Relaxed point defects in NaLi5Ga7AlSb2Te12 (P1)

Each is one defect in a periodic cell, named by the atoms that it adds and removes. Nearby atoms may have rearranged, and its site needn't be the most stable one. Unless it was free, the lattice is the bulk crystal's, which may come from another functional.

Sb in place of one Li atom (Al2Ga14Li9Na2Sb5Te24, charge +3, atomic moments summing to 0.6 μB), relaxed in r2SCAN:
56
Lattice="0.035 -7.1296 9.1484 6.8765 -9.4032 -0.005 12.8625 9.395 0.0017" pbc="T T T"
Ga 6.96 -9.301 0.064
Te 5.963 3.154 0.331
Te 15.835 3.124 0.387
Li 5.792 -1.927 0.638
Li 15.869 -1.823 0.583
Sb 12.068 1.515 1.148
Sb 8.895 -7.897 1.246
Na 11.912 -3.561 1.31
Na 14.736 5.647 1.451
Te 8.082 -0.579 1.636
Te 17.855 -0.402 1.736
Ga 10.943 3.858 1.777
Ga 7.718 -5.557 2.015
Te 14.072 -2.103 2.59
Li 16.806 1.923 2.612
Te 4.095 -2.231 2.688
Sb 7.015 1.911 2.654
Te 9.651 -4.108 3.098
Ga 9.731 -9.435 3.28
Ga 12.932 0.138 3.332
Te 12.503 5.247 3.363
Te 5.854 -5.903 3.823
Te 9.118 3.667 3.763
Ga 8.956 -1.739 3.936
Ga 18.671 -1.655 3.851
Te 14.79 1.629 4.436
Te 11.607 -7.851 4.51
Ga 5.138 -3.551 4.72
Ga 14.993 -3.336 4.695
Te 10.877 -0.284 4.948
Te 7.802 -9.772 5.024
Li 10.862 -5.281 5.217
Li 1.118 -5.358 5.369
Sb 7.027 -2.03 5.794
Li 6.907 -7.307 5.885
Sb 16.898 -1.958 5.866
Li 10.031 2.13 5.909
Te 13.007 -4.014 6.259
Te 3.196 -3.92 6.473
Al 12.826 -9.07 6.578
Al 15.669 0.372 6.567
Te 8.945 -5.838 7.076
Te 18.86 -5.787 7.132
Li 11.964 -1.626 7.059
Li 8.81 -11.046 7.194
Te 4.837 -7.719 7.643
Te 14.777 -7.679 7.569
Ga 8.119 -3.483 7.785
Ga 4.972 -12.896 7.874
Te 10.752 -9.323 8.142
Ga 13.964 -5.29 8.335
Te 13.749 0.04 8.286
Ga 3.9 -5.449 8.46
Te 9.936 -1.995 8.917
Te 6.849 -11.451 9.038
Ga 10.174 -6.948 9.1

Sb in place of one Li atom (Al2Ga14Li9Na2Sb5Te24, charge +1, atomic moments summing to 0.5 μB), loosely relaxed in r2SCAN:
56
Lattice="0.035 -7.1296 9.1484 6.8765 -9.4032 -0.005 12.8625 9.395 0.0017" pbc="T T T"
Ga 6.974 -9.315 0.062
Te 6.002 3.045 0.312
Te 15.83 3.103 0.408
Li 5.704 -1.987 0.551
Li 15.807 -1.794 0.603
Sb 8.906 -7.903 1.243
Sb 11.948 1.58 1.202
Te 8.208 -1.054 1.343
Na 2.068 -3.655 1.378
Na 12.046 -3.723 1.453
Te 17.881 -0.434 1.757
Ga 7.736 -5.58 2.005
Ga 10.741 3.891 2.026
Sb 7.126 1.413 2.343
Li 16.809 1.894 2.618
Te 4.162 -2.071 2.735
Te 14.06 -2.024 2.671
Te 9.711 -4.261 3.162
Te 12.643 5.285 3.211
Ga 12.871 0.195 3.327
Ga 9.84 -9.244 3.405
Te 5.829 -5.858 3.801
Te 15.676 -5.673 3.818
Ga 8.958 -1.846 3.804
Ga 18.755 -1.697 3.877
Te 14.761 1.67 4.428
Te 11.647 -7.68 4.566
Ga 5.148 -3.49 4.732
Ga 15.032 -3.302 4.755
Te 10.762 -0.25 4.885
Te 7.828 -9.701 5.04
Li 1.028 -5.319 5.326
Li 10.902 -5.226 5.377
Sb 7.096 -2.024 5.762
Li 9.891 2.216 5.829
Li 6.914 -7.24 5.876
Sb 16.949 -1.929 5.877
Te 3.134 -3.9 6.406
Te 12.992 -3.836 6.354
Al 12.853 -9.033 6.482
Al 15.683 0.394 6.523
Te 8.987 -5.874 7.12
Te 18.818 -5.848 7.109
Li 11.801 -1.506 7.106
Li 8.871 -10.961 7.223
Te 4.804 -7.667 7.61
Te 14.734 -7.6 7.607
Ga 8.112 -3.512 7.808
Ga 17.812 -3.553 7.863
Te 10.977 -9.474 8.198
Te 13.754 0.034 8.241
Ga 3.892 -5.371 8.426
Ga 13.861 -5.227 8.392
Te 6.826 -11.503 9.014
Te 9.865 -2.006 9.021
Ga 10.24 -7.099 9.098

Sb in place of one Li atom (Al2Ga14Li9Na2Sb5Te24, charge -1, atomic moments summing to 0.5 μB), loosely relaxed in r2SCAN:
56
Lattice="0.035 -7.1296 9.1484 6.8765 -9.4032 -0.005 12.8625 9.395 0.0017" pbc="T T T"
Ga 7.023 -9.285 0.101
Ga 10.03 0.073 0.073
Te 5.972 3.03 0.349
Te 15.835 3.077 0.434
Li 5.966 -1.933 0.575
Li 15.821 -2.052 0.899
Sb 8.999 -7.874 1.216
Sb 11.959 1.49 1.248
Na 2.046 -3.709 1.426
Na 12.174 -3.64 1.356
Te 8.046 -0.559 1.702
Ga 10.936 3.904 1.684
Te 17.904 -0.477 1.784
Ga 7.871 -5.546 2.021
Te 4.194 -2.124 2.639
Li 7.086 1.779 2.598
Li 16.849 1.877 2.657
Te 8.566 4.045 2.701
Te 14.058 -2.097 2.99
Te 9.806 -4.145 3.158
Te 12.632 5.212 3.241
Ga 9.943 -9.257 3.355
Ga 12.876 0.128 3.414
Te 5.915 -5.853 3.778
Ga 18.754 -1.75 3.896
Ga 8.983 -1.741 3.862
Te 11.929 -7.811 4.424
Te 14.788 1.663 4.469
Ga 5.15 -3.486 4.684
Te 7.876 -9.726 4.988
Te 10.757 -0.138 4.959
Ga 15.116 -3.89 5.184
Sb 15.851 -6.464 5.307
Li 10.922 -5.439 5.307
Li 0.915 -5.422 5.409
Sb 7.067 -2.032 5.79
Li 6.924 -7.287 5.876
Sb 16.912 -2.038 5.876
Te 3.089 -3.972 6.289
Te 12.841 -3.944 6.528
Al 15.731 0.35 6.533
Al 12.795 -9.064 6.571
Li 11.992 -1.435 6.944
Te 8.962 -5.886 7.12
Li 8.899 -11.021 7.155
Te 18.686 -5.954 7.182
Te 4.841 -7.698 7.623
Ga 8.007 -3.534 7.815
Te 14.667 -7.744 7.891
Ga 17.853 -3.56 7.887
Te 10.82 -9.404 8.248
Te 13.824 0.041 8.293
Ga 3.997 -5.302 8.356
Ga 13.818 -5.31 8.519
Te 9.995 -1.988 8.691
Te 6.92 -11.531 9.007

Sb in place of one Li atom (Al2Ga14Li9Na2Sb5Te24, charge -3, atomic moments summing to 0.6 μB), relaxed in r2SCAN:
56
Lattice="0.035 -7.1296 9.1484 6.8765 -9.4032 -0.005 12.8625 9.395 0.0017" pbc="T T T"
Ga 7.033 -9.219 0.11
Te 15.83 3.056 0.283
Li 5.857 -1.746 0.488
Li 15.695 -1.908 0.668
Te 6.381 2.693 0.977
Sb 12.026 1.416 1.068
Sb 8.966 -7.78 1.159
Na 12.031 -4.051 1.286
Na 2.005 -3.721 1.283
Te 8.198 -0.769 1.529
Te 17.845 -0.509 1.68
Ga 10.521 3.556 1.948
Ga 7.723 -5.566 1.992
Te 4.081 -2.038 2.526
Li 16.857 1.884 2.507
Te 13.883 -2.191 2.716
Sb 8.488 2.012 2.931
Te 12.567 5.174 3.042
Te 9.705 -4.251 3.151
Ga 9.79 -9.197 3.297
Ga 12.839 0.12 3.259
Te 5.766 -5.803 3.731
Ga 8.894 -1.834 3.831
Ga 18.689 -1.82 3.816
Te 14.807 1.592 4.308
Te 11.78 -7.84 4.374
Te 16.083 -5.086 4.498
Ga 4.982 -3.397 4.609
Te 7.73 -9.68 4.922
Te 10.855 -0.355 4.962
Ga 14.656 -3.072 5.058
Li 13.772 3.954 5.133
Li 10.854 -5.468 5.296
Li 6.857 -7.196 5.838
Sb 7.022 -2.156 5.788
Sb 16.862 -1.792 5.872
Li 9.932 2.098 5.87
Te 2.893 -3.911 6.1
Al 12.764 -9.186 6.369
Al 2.959 -8.787 6.536
Te 12.682 -3.835 6.578
Li 8.806 -10.992 7.053
Te 8.954 -5.925 7.127
Te 18.838 -5.818 7.133
Li 11.721 -1.412 7.36
Te 14.727 -7.804 7.492
Te 4.808 -7.381 7.634
Ga 17.834 -3.455 7.79
Ga 7.84 -3.675 8.02
Te 10.933 -9.648 8.151
Te 13.822 0.154 8.181
Ga 13.899 -5.435 8.318
Ga 4.178 -4.768 8.405
Te 6.836 -11.399 8.99
Ga 10.205 -7.263 9.058
Te 9.704 -2.1 9.072

Sb in place of one Al atom (AlGa14Li10Na2Sb5Te24, charge +2), relaxed in r2SCAN:
56
Lattice="0.035 -7.1296 9.1484 6.8765 -9.4032 -0.005 12.8625 9.395 0.0017" pbc="T T T"
Ga 7.044 -9.121 0.086
Ga 10.005 0.081 0.07
Te 6.014 3.024 0.365
Te 15.826 3.113 0.388
Li 15.79 -1.892 0.582
Li 5.962 -1.887 0.695
Sb 11.955 1.538 1.2
Sb 8.987 -7.792 1.252
Na 11.944 -3.747 1.297
Na 1.978 -3.751 1.5
Te 17.902 -0.466 1.645
Te 8.034 -0.45 1.734
Ga 7.796 -5.479 2.044
Ga 10.693 3.819 1.978
Li 4.056 -7.483 2.559
Te 4.122 -2.133 2.643
Te 14.038 -2.145 2.631
Li 6.953 1.845 2.604
Te 9.704 -4.103 3.197
Ga 9.944 -9.252 3.33
Ga 12.8 0.056 3.299
Te 12.517 5.256 3.307
Ga 6.049 -10.995 3.727
Te 5.857 -5.824 3.781
Te 8.807 3.472 3.778
Ga 8.896 -1.705 3.856
Te 14.764 1.603 4.336
Te 11.824 -7.776 4.405
Ga 14.945 -3.566 4.639
Ga 5.158 -3.443 4.687
Te 7.898 -9.66 4.976
Te 10.834 -0.292 4.999
Li 1.051 -5.363 5.329
Li 10.913 -5.38 5.283
Sb 17.069 -2.25 5.667
Li 6.976 -7.21 5.822
Sb 7.046 -1.985 5.807
Li 9.901 2.143 5.898
Te 3.111 -3.922 6.307
Te 12.999 -3.935 6.357
Al 12.728 -9.032 6.523
Sb 15.77 0.217 6.546
Te 8.994 -5.845 7.114
Te 18.834 -5.832 7.112
Li 11.816 -1.629 7.139
Li 8.867 -11.005 7.153
Te 14.7 -7.685 7.634
Te 4.892 -7.586 7.691
Ga 7.976 -3.536 7.802
Ga 5.032 -12.936 7.948
Te 10.78 -9.367 8.223
Ga 13.881 -5.318 8.399
Ga 3.943 -5.164 8.423
Te 13.686 0.09 8.385
Te 6.889 -11.434 9.012
Te 9.836 -2.07 8.995

Na in place of one Te atom (Al2Ga14Li10Na3Sb4Te23, charge +1), relaxed in r2SCAN:
56
Lattice="0.035 -7.1296 9.1484 6.8765 -9.4032 -0.005 12.8625 9.395 0.0017" pbc="T T T"
Te 6.83 -4.399 0.009
Ga 6.79 -8.766 0.056
Ga 9.952 0.102 0.143
Te 5.957 3.143 0.414
Te 15.842 3.226 0.405
Li 15.842 -1.867 0.679
Li 5.873 -1.925 0.815
Na 14.619 5.997 0.903
Sb 11.955 1.507 1.23
Sb 8.953 -7.791 1.3
Na 11.9 -3.655 1.42
Te 17.869 -0.374 1.741
Te 7.985 -0.403 1.858
Ga 10.847 3.859 2.001
Ga 7.838 -5.481 2.161
Li 16.823 1.933 2.596
Li 7.009 2.048 2.629
Te 3.948 -2.304 2.746
Te 14.09 -2.18 2.735
Te 12.712 5.317 3.216
Ga 12.941 0.091 3.301
Ga 9.815 -9.347 3.385
Te 9.717 -4.117 3.366
Li 2.497 -4.975 3.835
Ga 5.858 -11.035 3.94
Te 5.844 -5.828 3.899
Te 15.875 -5.781 3.874
Ga 8.919 -1.71 3.927
Te 11.825 -7.911 4.421
Te 14.805 1.641 4.409
Ga 5.14 -3.452 4.843
Ga 15.105 -3.404 4.854
Te 10.918 -0.332 5.015
Te 7.823 -9.672 5.072
Li 8.793 1.331 5.216
Li 10.973 -5.487 5.39
Na 12.101 3.079 5.523
Sb 7.05 -1.966 5.908
Li 6.873 -7.245 6.009
Sb 17.048 -2.087 6.038
Te 3.06 -4.008 6.411
Te 13.019 -3.95 6.398
Al 2.878 -8.996 6.565
Al 12.666 -9.043 6.649
Li 8.796 -11.061 7.228
Te 8.959 -5.84 7.179
Li 11.897 -1.594 7.23
Te 14.67 -7.688 7.72
Te 4.812 -7.706 7.792
Ga 7.987 -3.523 7.906
Te 13.482 0.592 7.968
Ga 5.386 -13.58 8.273
Te 10.692 -9.369 8.309
Ga 3.991 -5.306 8.492
Ga 13.901 -5.272 8.475
Te 9.878 -2.058 9.045

Na in place of one Te atom (Al2Ga14Li10Na3Sb4Te23, charge +3), relaxed in r2SCAN:
56
Lattice="0.035 -7.1296 9.1484 6.8765 -9.4032 -0.005 12.8625 9.395 0.0017" pbc="T T T"
Ga 9.968 0.114 0.139
Te 5.965 3.207 0.379
Te 15.836 3.109 0.484
Li 15.898 -1.87 0.564
Ga 7.345 -9.491 0.692
Li 5.941 -1.877 0.841
Na 14.403 5.795 0.968
Sb 11.967 1.52 1.219
Sb 9.126 -7.772 1.394
Na 11.937 -3.635 1.517
Te 17.967 -0.537 1.851
Te 8.007 -0.341 1.883
Ga 10.848 3.87 2.029
Ga 7.709 -5.565 2.184
Li 6.989 2.126 2.576
Li 4.064 -7.577 2.681
Te 3.933 -2.322 2.701
Te 14.177 -2.127 2.657
Te 9.636 -4.17 3.288
Ga 12.929 0.078 3.272
Te 12.699 5.217 3.445
Ga 9.958 -9.351 3.469
Li 2.609 -4.955 3.768
Te 5.782 -5.829 3.934
Te 15.889 -5.814 3.919
Ga 8.903 -1.76 3.895
Ga 6.012 -11.104 4.043
Te 14.726 1.736 4.368
Te 11.937 -7.924 4.492
Ga 15.005 -3.465 4.766
Ga 5.126 -3.401 4.842
Li 8.459 1.077 4.901
Te 10.904 -0.351 4.966
Te 7.896 -9.632 5.117
Li 10.943 -5.506 5.333
Na 11.819 2.81 5.481
Sb 16.816 -1.827 5.823
Sb 7.082 -1.974 5.913
Li 6.888 -7.222 6.016
Te 3.052 -4.02 6.391
Te 12.977 -3.934 6.362
Al 2.856 -8.798 6.494
Al 12.747 -9.048 6.734
Li 8.953 -11.018 7.188
Te 8.978 -5.859 7.168
Li 11.796 -1.648 7.178
Te 14.792 -7.637 7.632
Te 4.82 -7.697 7.796
Ga 8.022 -3.548 7.89
Te 13.484 0.513 7.917
Ga 4.699 -12.207 8.13
Te 10.773 -9.36 8.388
Ga 4.058 -5.276 8.446
Ga 13.846 -5.303 8.398
Te 6.954 -11.498 9.088
Te 9.892 -2.072 9.06

Na in place of one Te atom (Al2Ga14Li10Na3Sb4Te23, charge -1), relaxed in r2SCAN:
56
Lattice="0.035 -7.1296 9.1484 6.8765 -9.4032 -0.005 12.8625 9.395 0.0017" pbc="T T T"
Ga 0.122 0.079 0
Ga 9.9 0.114 0.213
Te 15.886 3.129 0.363
Te 5.812 3.172 0.485
Li 6.009 -1.817 0.551
Li 15.634 -1.801 0.685
Sb 8.885 -7.833 1.087
Sb 11.901 1.59 1.23
Na 2.085 -3.628 1.333
Na 11.151 -3.764 1.613
Ga 8.323 -5.063 1.702
Te 17.837 -0.411 1.668
Te 8.103 -0.635 1.901
Ga 10.71 3.913 1.992
Li 4.269 -7.328 2.621
Te 13.65 -2.212 2.565
Te 4.225 -2.094 2.625
Li 6.937 1.782 2.576
Ga 9.811 -9.279 3.162
Te 12.636 5.294 3.152
Ga 12.83 0.173 3.38
Te 6.261 -5.624 3.639
Te 15.628 -5.838 3.728
Ga 18.694 -1.691 3.783
Ga 9.394 -2.155 3.911
Te 14.888 1.583 4.286
Te 11.679 -7.744 4.386
Na 9.566 -5.151 4.401
Ga 14.846 -3.455 4.574
Ga 5.273 -3.421 4.694
Te 7.817 -9.7 4.875
Te 10.841 -0.069 5.041
Li 1.073 -5.41 5.217
Sb 16.794 -2.022 5.692
Li 6.869 -7.238 5.762
Sb 7.161 -1.928 5.779
Li 9.833 2.296 5.885
Te 3.191 -3.967 6.253
Te 12.855 -3.939 6.32
Al 12.721 -9.085 6.474
Al 15.719 0.367 6.459
Li 11.482 -6.344 6.771
Li 8.876 -11.009 7.014
Te 18.832 -5.825 7.039
Li 11.78 -1.53 7.112
Te 8.774 -5.77 7.284
Te 4.849 -7.695 7.541
Te 14.596 -7.584 7.614
Ga 17.822 -3.496 7.719
Ga 7.803 -3.363 7.956
Te 10.753 -9.289 8.207
Te 13.78 0.012 8.167
Ga 3.962 -5.341 8.373
Ga 13.842 -5.168 8.453
Te 6.807 -11.386 8.766
Te 9.787 -1.968 9.029

Na in place of one Te atom (Al2Ga14Li10Na3Sb4Te23, charge -3), loosely relaxed in r2SCAN:
56
Lattice="0.035 -7.1296 9.1484 6.8765 -9.4032 -0.005 12.8625 9.395 0.0017" pbc="T T T"
Na 4.835 -1.354 0.01
Ga 9.85 0.174 0.036
Te 15.808 3.108 0.212
Te 6.03 3.289 0.471
Li 15.892 -1.778 0.609
Sb 9.493 -7.918 0.926
Sb 11.872 1.545 1.128
Na 2.032 -3.656 1.176
Na 11.564 -3.689 1.445
Te 18.12 -0.401 1.548
Ga 7.257 -6.21 1.74
Te 7.892 -0.515 1.723
Ga 10.824 3.901 1.951
Li 4.092 -7.436 2.415
Li 6.582 -3.419 2.521
Te 13.917 -2.157 2.498
Li 6.973 1.913 2.572
Te 3.98 -2.165 2.883
Te 12.732 5.302 3.119
Ga 9.807 -9.181 3.235
Te 9.265 -4.211 3.198
Ga 12.888 0.157 3.256
Te 8.914 3.502 3.719
Ga 18.777 -1.665 3.761
Ga 8.831 -1.737 3.906
Te 5.52 -5.66 4.014
Te 14.84 1.658 4.161
Te 11.77 -7.745 4.401
Ga 14.974 -3.499 4.556
Te 7.734 -9.516 4.934
Te 10.849 -0.299 4.95
Ga 4.776 -3.417 5.091
Li 10.69 -5.363 5.251
Li 1.162 -5.317 5.26
Sb 16.829 -1.943 5.594
Sb 6.935 -1.947 5.886
Li 9.995 2.197 5.883
Li 6.224 -7.23 6.132
Te 12.909 -3.956 6.226
Al 3.469 -8.637 6.252
Al 12.689 -8.978 6.517
Te 2.913 -3.835 6.807
Te 8.718 -5.804 7.121
Te 18.914 -5.761 7.089
Li 12.109 -1.474 7.126
Li 8.614 -10.798 7.211
Te 14.687 -7.638 7.588
Ga 17.79 -3.412 7.63
Ga 4.695 -5.719 7.947
Ga 7.961 -3.385 7.948
Te 14.186 0.193 7.946
Te 10.713 -9.269 8.217
Ga 13.792 -5.268 8.323
Te 6.51 -11.178 8.93
Te 9.993 -1.975 8.941
Ga 0.553 -6.959 9.114

Na in place of one Te atom (Al2Ga14Li10Na3Sb4Te23, charge +2, atomic moments summing to 0.5 μB), relaxed in r2SCAN:
56
Lattice="0.035 -7.1296 9.1484 6.8765 -9.4032 -0.005 12.8625 9.395 0.0017" pbc="T T T"
Ga 9.963 0.11 0.135
Te 5.984 3.166 0.369
Te 15.833 3.141 0.494
Li 15.906 -1.891 0.656
Li 5.896 -1.843 0.845
Na 14.389 5.843 0.858
Ga 0.726 -0.555 1.039
Sb 11.957 1.516 1.223
Sb 9.053 -7.784 1.345
Na 11.887 -3.7 1.485
Te 17.954 -0.495 1.808
Te 8.004 -0.338 1.88
Ga 10.87 3.881 2.03
Ga 7.714 -5.576 2.163
Li 7.016 2.134 2.595
Li 4.103 -7.552 2.662
Te 3.909 -2.285 2.709
Te 14.095 -2.171 2.67
Te 9.618 -4.163 3.304
Ga 12.925 0.081 3.281
Ga 9.949 -9.267 3.417
Te 12.717 5.246 3.397
Li 2.637 -4.922 3.717
Te 5.789 -5.794 3.933
Te 15.911 -5.808 3.928
Ga 8.908 -1.743 3.9
Ga 5.959 -11.07 3.964
Te 14.752 1.73 4.319
Te 11.979 -7.92 4.51
Ga 15.005 -3.459 4.781
Ga 5.124 -3.364 4.826
Te 10.904 -0.35 4.987
Li 8.495 1.118 4.975
Te 7.875 -9.625 5.066
Li 10.944 -5.524 5.323
Na 11.895 2.806 5.538
Sb 16.811 -1.812 5.815
Sb 7.087 -1.965 5.92
Li 6.861 -7.238 6.016
Te 3.057 -4.001 6.38
Te 12.977 -3.97 6.373
Al 2.791 -8.81 6.497
Al 12.759 -9.044 6.748
Li 8.909 -11.006 7.156
Te 8.974 -5.868 7.159
Li 11.878 -1.639 7.195
Te 14.801 -7.659 7.696
Te 4.775 -7.696 7.782
Te 13.39 0.595 7.797
Ga 8.034 -3.545 7.887
Ga 4.697 -12.192 8.117
Te 10.758 -9.365 8.373
Ga 13.857 -5.311 8.423
Ga 4.014 -5.271 8.462
Te 9.918 -2.074 9.046
Te 6.93 -11.446 9.097

Na in place of one Te atom (Al2Ga14Li10Na3Sb4Te23, charge -2, atomic moments summing to 0.5 μB), relaxed in r2SCAN:
56
Lattice="0.035 -7.1296 9.1484 6.8765 -9.4032 -0.005 12.8625 9.395 0.0017" pbc="T T T"
Na 5.133 -1.416 0.01
Ga 9.853 0.144 0.012
Te 15.792 3.113 0.219
Te 5.967 3.197 0.392
Li 15.857 -1.825 0.576
Sb 9.282 -7.865 1.043
Sb 11.858 1.54 1.112
Na 14.861 5.752 1.137
Na 11.678 -3.735 1.426
Te 18.049 -0.431 1.57
Te 7.904 -0.458 1.758
Ga 10.778 3.891 1.928
Ga 7.57 -5.851 1.95
Li 16.899 1.925 2.391
Li 6.633 -3.131 2.506
Te 13.941 -2.143 2.52
Li 6.931 1.967 2.572
Te 3.948 -2.135 2.811
Te 12.701 5.293 3.077
Te 9.382 -4.098 3.239
Ga 12.887 0.165 3.238
Ga 9.759 -9.176 3.316
Te 8.875 3.532 3.712
Ga 18.746 -1.697 3.775
Te 5.602 -5.716 3.892
Ga 8.858 -1.622 3.955
Te 14.84 1.658 4.148
Te 11.74 -7.747 4.411
Ga 14.982 -3.47 4.586
Te 7.722 -9.601 4.999
Ga 4.817 -3.447 4.962
Te 10.885 -0.238 4.984
Li 1.079 -5.37 5.187
Li 10.715 -5.363 5.297
Sb 16.839 -1.915 5.649
Sb 6.919 -1.965 5.855
Li 9.95 2.224 5.865
Li 6.291 -7.281 6.037
Te 12.905 -3.923 6.235
Al 3.491 -8.563 6.251
Al 12.666 -8.994 6.522
Te 2.949 -3.987 6.658
Te 8.69 -5.872 7.082
Te 18.878 -5.772 7.071
Li 8.705 -10.943 7.216
Li 12.137 -1.436 7.156
Te 14.665 -7.644 7.576
Ga 17.781 -3.443 7.656
Ga 7.925 -3.454 7.896
Te 14.225 0.288 7.957
Ga 4.438 -5.835 8.134
Te 10.711 -9.319 8.236
Ga 13.782 -5.266 8.309
Te 9.939 -2.025 8.898
Te 6.629 -11.32 9
Ga 0.423 -6.945 9.137

Na in place of one Sb atom (Al2Ga14Li10Na3Sb3Te24, charge +2), relaxed in r2SCAN:
56
Lattice="0.035 -7.1296 9.1484 6.8765 -9.4032 -0.005 12.8625 9.395 0.0017" pbc="T T T"
Ga 9.941 -0.036 0.073
Te 15.832 2.763 0.387
Te 6.005 3.261 0.451
Li 5.904 -1.934 0.571
Li 15.775 -2.079 0.761
Sb 8.916 -7.743 1.103
Sb 11.908 1.283 1.328
Na 15.003 5.438 1.259
Na 12.32 -3.352 1.539
Te 17.798 -0.339 1.614
Ga 7.652 -5.43 1.742
Te 7.923 -0.416 1.726
Ga 10.709 3.627 2.038
Te 4.056 -2.113 2.568
Li 4.027 -7.425 2.747
Li 6.971 1.962 2.657
Te 9.631 -4.096 2.896
Ga 6.53 -11.095 3.026
Ga 9.97 -9.166 3.184
Te 12.615 5.199 3.18
Te 14.581 -2.125 3.263
Ga 12.908 -0.068 3.502
Te 5.871 -5.744 3.656
Ga 8.844 -1.765 3.773
Te 15.812 -5.959 3.953
Te 11.786 -7.784 4.442
Te 14.717 1.742 4.396
Ga 5.146 -3.392 4.615
Te 7.836 -9.713 4.787
Te 10.846 -0.57 5.052
Li 10.859 -5.29 5.151
Li 1.023 -5.214 5.345
Ga 15.501 -3.712 5.412
Na 4.71 -10.421 5.746
Li 6.954 -7.143 5.724
Sb 7.055 -2.037 5.789
Li 9.798 1.796 5.956
Te 3.149 -3.878 6.294
Al 12.631 -9.153 6.548
Te 13.099 -4.131 6.481
Al 2.451 -8.067 6.802
Te 18.714 -5.987 6.92
Li 8.717 -11.023 7.088
Te 8.994 -5.881 7.105
Li 11.93 -1.786 7.241
Ga 17.356 -3.795 7.463
Te 4.822 -7.526 7.608
Te 14.594 -7.922 7.775
Ga 7.977 -3.578 7.833
Te 10.699 -9.522 8.284
Te 13.729 0.127 8.345
Ga 4.043 -5.042 8.439
Ga 13.764 -5.55 8.546
Te 6.462 -11.57 8.63
Ga 6.946 -16.219 9.127
Te 9.897 -2.206 9.066

Na in place of one Sb atom (Al2Ga14Li10Na3Sb3Te24, charge +4), relaxed in r2SCAN:
56
Lattice="0.035 -7.1296 9.1484 6.8765 -9.4032 -0.005 12.8625 9.395 0.0017" pbc="T T T"
Ga 10.045 0.047 0.138
Na 9.854 -5.225 0.214
Te 5.908 2.966 0.303
Te 15.758 3.082 0.423
Li 6.095 -1.839 0.595
Li 15.746 -1.952 0.676
Sb 11.952 1.464 1.24
Na 12.253 -3.646 1.372
Na 1.997 -3.725 1.523
Te 8.072 -0.489 1.786
Te 17.794 -0.487 1.774
Ga 10.669 3.711 1.997
Ga 7.395 -4.802 2.364
Te 4.242 -2.189 2.608
Li 6.869 1.764 2.57
Li 16.84 1.919 2.571
Te 14.119 -2.074 2.796
Te 9.713 -4.095 3.198
Te 12.566 5.089 3.214
Ga 12.86 0.126 3.386
Te 8.7 3.45 3.702
Ga 18.671 -1.941 3.786
Ga 10.141 -9.649 3.9
Ga 8.983 -1.6 3.944
Te 5.726 -5.793 3.97
Te 14.815 1.617 4.385
Te 11.817 -7.826 4.512
Ga 14.967 -3.621 4.74
Te 7.759 -9.713 4.767
Ga 5.15 -3.339 4.789
Te 10.903 -0.287 5.108
Li 1.065 -5.437 5.262
Li 10.789 -5.455 5.356
Sb 16.89 -2.132 5.813
Li 9.812 2.146 5.791
Li 7.037 -7.304 5.875
Sb 7.117 -1.99 5.878
Te 12.943 -4.108 6.331
Te 3.025 -3.864 6.332
Al 15.662 0.24 6.386
Al 12.824 -9.054 6.641
Te 18.802 -5.862 7.014
Li 8.703 -10.672 7.103
Te 8.934 -5.91 7.209
Li 11.857 -1.797 7.166
Te 4.862 -7.911 7.527
Te 14.766 -7.713 7.713
Ga 4.563 -5.417 7.698
Ga 17.694 -3.631 7.888
Ga 8.065 -3.539 7.864
Te 13.836 -0.184 8.233
Te 10.81 -9.431 8.284
Ga 13.832 -5.372 8.432
Ga 12.423 1.833 8.846
Te 6.836 -11.598 9.048
Te 9.867 -2.091 9.044

Na in place of one Sb atom (Al2Ga14Li10Na3Sb3Te24, charge -2), loosely relaxed in r2SCAN:
56
Lattice="0.035 -7.1296 9.1484 6.8765 -9.4032 -0.005 12.8625 9.395 0.0017" pbc="T T T"
Ga 10.096 0.106 0.008
Ga 6.949 -9.393 0.42
Te 5.958 3.09 0.356
Li 5.898 -1.93 0.56
Li 15.872 -1.879 0.622
Sb 12.087 1.479 1.118
Sb 8.934 -7.83 1.33
Na 11.865 -3.698 1.325
Na 2.071 -4.01 1.581
Te 8.099 -0.55 1.647
Ga 7.723 -5.469 1.949
Te 17.745 -0.33 1.885
Ga 10.825 3.687 2.037
Li 4.005 -7.221 2.315
Li 7.003 1.768 2.481
Te 14.09 -2.351 2.602
Te 4.106 -2.066 2.65
Te 9.675 -4.184 3.228
Ga 12.937 -0.103 3.155
Te 12.474 5.295 3.305
Ga 9.898 -9.179 3.492
Te 8.865 3.33 3.701
Te 5.815 -5.773 3.793
Ga 8.95 -1.742 3.832
Te 14.988 1.15 4.338
Te 11.948 -7.749 4.395
Ga 18.203 -1.71 4.4
Ga 15.677 -3.505 4.733
Ga 5.136 -3.384 4.689
Li 1.33 -5.541 4.866
Te 10.946 -0.386 4.916
Te 7.81 -9.665 4.962
Li 10.961 -5.375 5.368
Sb 7.091 -1.979 5.797
Li 10.147 2.11 5.797
Li 6.737 -7.315 5.897
Te 13.179 -3.978 6.2
Te 3.077 -3.87 6.3
Al 12.911 -8.971 6.5
Ga 18.222 -3.526 6.718
Al 14.638 1.544 6.866
Na 15.987 -1.485 6.974
Li 8.866 -10.863 7.137
Te 8.896 -5.882 7.101
Li 11.831 -1.802 7.101
Te 12.566 3.225 7.084
Te 14.885 -7.655 7.6
Te 4.362 -7.639 7.614
Ga 7.992 -3.522 7.836
Te 10.917 -9.33 8.147
Ga 14.027 -5.223 8.307
Ga 3.876 -5.172 8.46
Te 13.598 -0.148 8.55
Te 6.869 -11.506 8.908
Te 16.174 -3.944 9.048
Te 9.894 -2.152 9.022
